Relaxed structures from a DFT study of the Σ5 (310)[001] symmetric tilt grain boundary in C11b WSi2

They can include metastable forms and reference structures, such as a clean host or a free molecule. Learned potentials proposed many of the starting structures, and made any amorphous part.

One form of the boundary (48 Si and 24 W atoms), relaxed in r2SCAN:
72
Lattice="3.9019 -5.078 0 3.9019 5.078 0 0 0 24.8148" pbc="T T T"
Si 2.564 0 0.518
Si 5.139 0 0.518
W 7.754 0 0.518
Si 2.563 -3.049 1.526
Si 5.139 -3.049 1.53
W 3.852 2.031 1.536
Si 1.25 -1.03 2.548
W 3.853 -1.029 2.535
Si 6.455 -1.026 2.547
Si 2.536 1.012 3.537
Si 5.163 1.013 3.545
W 3.85 -4.068 3.552
W 3.851 2.995 4.539
Si 2.562 -2.092 4.648
Si 5.147 -2.079 4.645
W 3.836 -0.041 5.445
Si 1.238 -0.07 5.477
Si 6.461 -0.051 5.524
W 3.902 -3.139 6.721
Si 2.69 2.04 6.733
Si 5.113 2.04 6.71
Si 1.343 -0.051 7.918
Si 6.566 -0.07 7.965
W 3.967 -0.041 7.998
Si 2.657 -2.079 8.797
Si 5.242 -2.092 8.794
W 3.953 2.995 8.903
W 3.953 -4.068 9.891
Si 2.64 1.013 9.898
Si 5.267 1.012 9.905
Si 1.348 -1.026 10.896
W 3.951 -1.029 10.907
Si 6.554 -1.03 10.895
Si 2.665 -3.049 11.913
Si 5.241 -3.049 11.917
W 3.952 2.031 11.907
W 0.049 0 12.925
Si 2.665 0 12.925
Si 5.239 0 12.925
W 3.952 -2.031 13.944
Si 2.665 3.049 13.937
Si 5.241 3.049 13.933
W 3.951 1.029 14.943
Si 1.348 1.026 14.954
Si 6.554 1.03 14.955
Si 5.267 -1.012 15.945
Si 2.64 -1.013 15.952
W 3.953 4.068 15.959
W 3.953 -2.995 16.947
Si 2.657 2.079 17.053
Si 5.242 2.092 17.056
W 3.967 0.041 17.852
Si 1.343 0.051 17.932
Si 6.566 0.07 17.885
Si 2.69 -2.04 19.117
Si 5.113 -2.04 19.14
W 3.902 3.139 19.129
Si 6.461 0.051 20.326
W 3.836 0.041 20.406
Si 1.238 0.07 20.373
Si 2.562 2.092 21.202
Si 5.147 2.079 21.205
W 3.851 -2.995 21.311
Si 2.536 -1.012 22.313
Si 5.163 -1.013 22.305
W 3.85 4.068 22.298
Si 1.25 1.03 23.302
W 3.853 1.029 23.315
Si 6.455 1.026 23.303
W 3.852 -2.031 24.314
Si 2.563 3.049 24.324
Si 5.139 3.049 24.32

One form of the boundary (48 Si and 24 W atoms), relaxed in r2SCAN:
72
Lattice="3.9019 -5.078 0 3.9019 5.078 0 0 0 24.9099" pbc="T T T"
Si 1.638 -0.26 0.533
Si 4.211 -0.254 0.536
W 6.828 -0.259 0.524
Si 4.22 -3.305 1.526
W 2.927 1.782 1.533
Si 5.529 1.787 1.54
W 2.926 -1.281 2.582
Si 5.52 -1.281 2.56
Si 4.218 3.803 2.581
W 6.817 0.743 3.507
Si 1.653 0.76 3.537
Si 4.244 0.75 3.62
Si 4.23 -2.379 4.541
W 2.93 2.775 4.554
Si 5.494 2.802 4.633
Si 0.355 -0.023 5.536
Si 5.562 -0.32 5.616
W 2.948 -0.195 5.569
W 4.899 -2.734 6.928
Si 3.611 2.219 6.882
Si 2.306 -2.562 6.962
W 4.881 0.236 7.944
Si 7.444 0.263 7.865
Si 2.279 0.16 7.957
Si 6.195 -1.789 8.877
Si 3.604 -1.779 8.961
W 4.866 3.282 8.991
W 0.975 1.258 9.915
Si 3.569 1.258 9.938
Si 6.169 1.264 9.917
Si 2.269 -0.766 10.972
W 4.878 -0.757 10.965
Si 3.578 4.326 10.957
Si 3.589 -2.798 11.965
Si 2.261 2.285 11.962
W 4.878 2.28 11.974
W 0.975 0.259 12.979
Si 3.592 0.254 12.991
Si 6.165 0.26 12.988
Si 2.275 -1.787 13.995
W 4.876 -1.782 13.988
Si 3.584 3.305 13.981
Si 3.586 -3.803 15.036
Si 2.284 1.281 15.015
W 4.878 1.281 15.037
Si 6.151 -0.76 15.992
W 0.987 -0.743 15.962
Si 3.56 -0.75 16.075
W 4.874 -2.775 17.009
Si 3.574 2.379 16.996
Si 2.31 -2.802 17.088
Si 7.449 0.023 17.991
W 4.856 0.195 18.024
Si 2.242 0.32 18.071
Si 4.193 -2.219 19.337
Si 5.498 2.562 19.417
W 2.905 2.734 19.383
Si 0.359 -0.263 20.32
W 2.923 -0.236 20.399
Si 5.525 -0.16 20.412
Si 1.609 1.789 21.332
W 2.938 -3.282 21.446
Si 4.2 1.779 21.416
Si 1.635 -1.264 22.372
Si 4.234 -1.258 22.393
W 6.829 -1.258 22.37
Si 4.226 -4.326 23.412
W 2.925 0.757 23.42
Si 5.535 0.766 23.427
W 2.926 -2.28 24.429
Si 5.543 -2.285 24.417
Si 4.214 2.798 24.42

One form of the boundary (96 Si and 48 W atoms), relaxed in r2SCAN:
144
Lattice="7.8037 0 0 0 10.156 0 0 0 24.8968" pbc="T T T"
Si 0.304 4.562 0.52
W 2.92 4.558 0.511
Si 5.531 4.554 0.517
Si 1.628 9.66 0.472
Si 4.219 9.67 0.483
W 6.821 9.665 0.481
Si 0.32 1.52 1.531
W 2.922 1.517 1.537
Si 5.531 1.524 1.542
Si 1.614 6.594 1.499
Si 4.227 6.594 1.488
W 6.819 6.599 1.492
W 2.934 8.605 2.444
W 6.815 3.545 2.55
Si 0.309 8.647 2.469
Si 5.51 8.649 2.515
Si 1.607 3.535 2.577
Si 4.21 3.544 2.57
Si 1.621 0.402 3.543
W 6.834 0.484 3.525
W 2.896 5.58 3.499
Si 5.545 5.618 3.544
Si 0.314 5.622 3.593
Si 4.248 0.472 3.669
Si 1.564 7.717 4.405
Si 4.231 7.556 4.46
W 6.816 7.695 4.451
Si 0.316 2.424 4.57
W 2.899 2.567 4.561
Si 5.511 2.555 4.58
W 6.835 4.675 5.531
Si 4.223 4.773 5.547
Si 1.639 4.764 5.604
Si 6.165 9.842 5.814
W 0.969 9.753 5.887
Si 3.581 9.851 5.871
Si 7.488 7.502 6.849
Si 2.292 7.633 6.839
W 4.904 7.645 6.857
Si 3.573 2.478 6.959
W 0.987 2.617 6.967
Si 6.239 2.639 7.013
Si 3.556 5.55 7.749
Si 7.49 0.544 7.826
Si 2.259 0.54 7.875
W 4.907 0.502 7.92
Si 6.183 5.48 7.875
W 0.97 5.562 7.893
Si 3.593 8.622 8.848
Si 6.197 8.613 8.841
Si 2.294 3.571 8.903
Si 7.494 3.569 8.95
W 0.989 8.623 8.869
W 4.869 3.527 8.974
W 0.985 1.521 9.927
Si 3.577 1.516 9.93
Si 6.19 1.516 9.92
Si 2.273 6.602 9.877
W 4.882 6.595 9.881
Si 7.484 6.598 9.887
W 0.983 4.587 10.938
Si 3.585 4.592 10.935
Si 6.176 4.582 10.946
Si 2.273 9.632 10.902
W 4.884 9.636 10.908
Si 7.5 9.64 10.898
Si 2.269 2.539 11.933
W 4.883 2.539 11.933
Si 7.499 2.539 11.933
W 0.983 7.617 11.933
Si 3.596 7.617 11.933
Si 6.166 7.617 11.933
W 0.983 0.491 12.929
Si 3.585 0.486 12.932
Si 6.176 0.496 12.921
Si 2.273 5.602 12.965
W 4.884 5.598 12.959
Si 7.5 5.594 12.969
W 0.985 3.557 13.94
Si 3.577 3.562 13.936
Si 6.19 3.562 13.947
Si 2.273 8.632 13.99
W 4.882 8.639 13.986
Si 7.484 8.636 13.98
Si 7.494 1.509 14.917
W 4.869 1.551 14.892
Si 2.294 1.507 14.964
W 0.989 6.611 14.998
Si 3.593 6.612 15.018
Si 6.197 6.621 15.026
W 4.907 4.576 15.947
Si 2.259 4.538 15.992
Si 7.49 4.534 16.041
W 0.97 9.672 15.974
Si 6.183 9.754 15.991
Si 3.556 9.684 16.118
Si 6.239 2.439 16.854
W 0.987 2.461 16.9
Si 3.573 2.6 16.908
Si 2.292 7.601 17.028
W 4.904 7.589 17.01
Si 7.488 7.732 17.018
Si 3.581 5.383 17.995
W 0.969 5.481 17.98
Si 6.165 5.392 18.052
Si 1.639 0.314 18.263
Si 4.223 0.305 18.32
W 6.835 0.403 18.335
W 2.899 2.511 19.305
Si 5.511 2.523 19.287
Si 0.316 2.654 19.297
W 6.816 7.539 19.416
Si 4.231 7.678 19.407
Si 1.564 7.517 19.461
Si 4.248 4.606 20.198
W 6.834 4.594 20.342
Si 1.621 4.676 20.324
Si 0.314 9.612 20.274
Si 5.545 9.616 20.323
W 2.896 9.654 20.368
Si 1.607 1.543 21.29
Si 4.21 1.534 21.297
W 6.815 1.533 21.317
Si 0.309 6.587 21.398
W 2.934 6.629 21.423
Si 5.51 6.585 21.351
Si 0.32 3.558 22.335
W 2.922 3.561 22.329
Si 5.531 3.554 22.325
Si 1.614 8.64 22.368
Si 4.227 8.64 22.379
W 6.819 8.635 22.375
Si 0.304 0.516 23.347
Si 5.531 0.524 23.35
W 2.92 0.52 23.356
Si 1.628 5.574 23.395
Si 4.219 5.564 23.383
W 6.821 5.569 23.386
Si 1.637 2.539 24.382
Si 4.208 2.539 24.382
W 6.821 2.539 24.382
Si 0.305 7.617 24.382
W 2.921 7.617 24.382
Si 5.535 7.617 24.382

The cleaved cell (48 Si and 24 W atoms), relaxed in r2SCAN:
72
Lattice="3.9019 -5.078 0 3.9019 5.078 0 0 0 37.9099" pbc="T T F"
Si 2.318 -2.932 7.153
Si 3.541 2.15 7.155
W 4.881 -2.813 7.3
Si 2.267 0.278 8.187
Si 7.495 0.278 8.188
W 4.88 0.259 8.274
Si 3.56 -1.775 9.114
Si 6.201 -1.775 9.115
W 4.88 3.331 9.17
W 4.881 -3.79 10.235
Si 3.584 1.277 10.171
Si 6.178 1.278 10.169
W 4.88 -0.762 11.213
Si 2.275 -0.745 11.194
Si 3.585 4.331 11.189
Si 3.584 -2.78 12.213
Si 2.273 2.301 12.221
W 4.882 2.299 12.22
W 0.98 0.268 13.242
Si 3.593 0.266 13.229
Si 6.17 0.269 13.22
Si 2.279 -1.771 14.239
W 4.878 -1.766 14.241
Si 3.586 3.32 14.229
Si 3.589 -3.792 15.279
Si 2.286 1.291 15.259
W 4.881 1.297 15.284
W 0.991 -0.732 16.22
Si 6.156 -0.746 16.237
Si 3.565 -0.737 16.323
Si 3.577 2.395 17.243
Si 2.31 -2.788 17.327
W 4.875 -2.765 17.263
Si 7.453 0.042 18.236
W 4.863 0.209 18.275
Si 2.25 0.331 18.32
Si 4.201 -2.208 19.59
W 2.912 2.748 19.634
Si 5.502 2.581 19.674
Si 0.359 -0.249 20.583
W 2.924 -0.226 20.646
Si 5.528 -0.144 20.666
Si 1.614 1.802 21.587
W 2.942 -3.271 21.69
Si 4.205 1.793 21.673
Si 1.638 -1.253 22.631
W 6.831 -1.242 22.626
Si 4.237 -1.248 22.651
Si 4.23 -4.31 23.671
W 2.927 0.773 23.669
Si 5.537 0.781 23.681
W 2.931 -2.271 24.668
Si 5.544 -2.273 24.681
Si 4.219 2.808 24.69
Si 1.633 -0.241 25.697
Si 4.224 -0.238 25.689
W 6.833 -0.24 25.69
Si 4.226 -3.284 26.716
W 2.929 1.777 26.697
Si 5.536 1.792 26.721
W 2.93 -1.251 27.675
Si 5.535 -1.262 27.739
Si 4.227 3.817 27.741
W 6.831 0.792 28.74
Si 1.609 0.764 28.796
Si 4.25 0.764 28.795
W 2.929 2.798 29.636
Si 4.218 -2.261 29.723
Si 5.544 2.817 29.722
W 2.93 -0.274 30.61
Si 0.367 -0.393 30.757
Si 5.492 -0.389 30.755
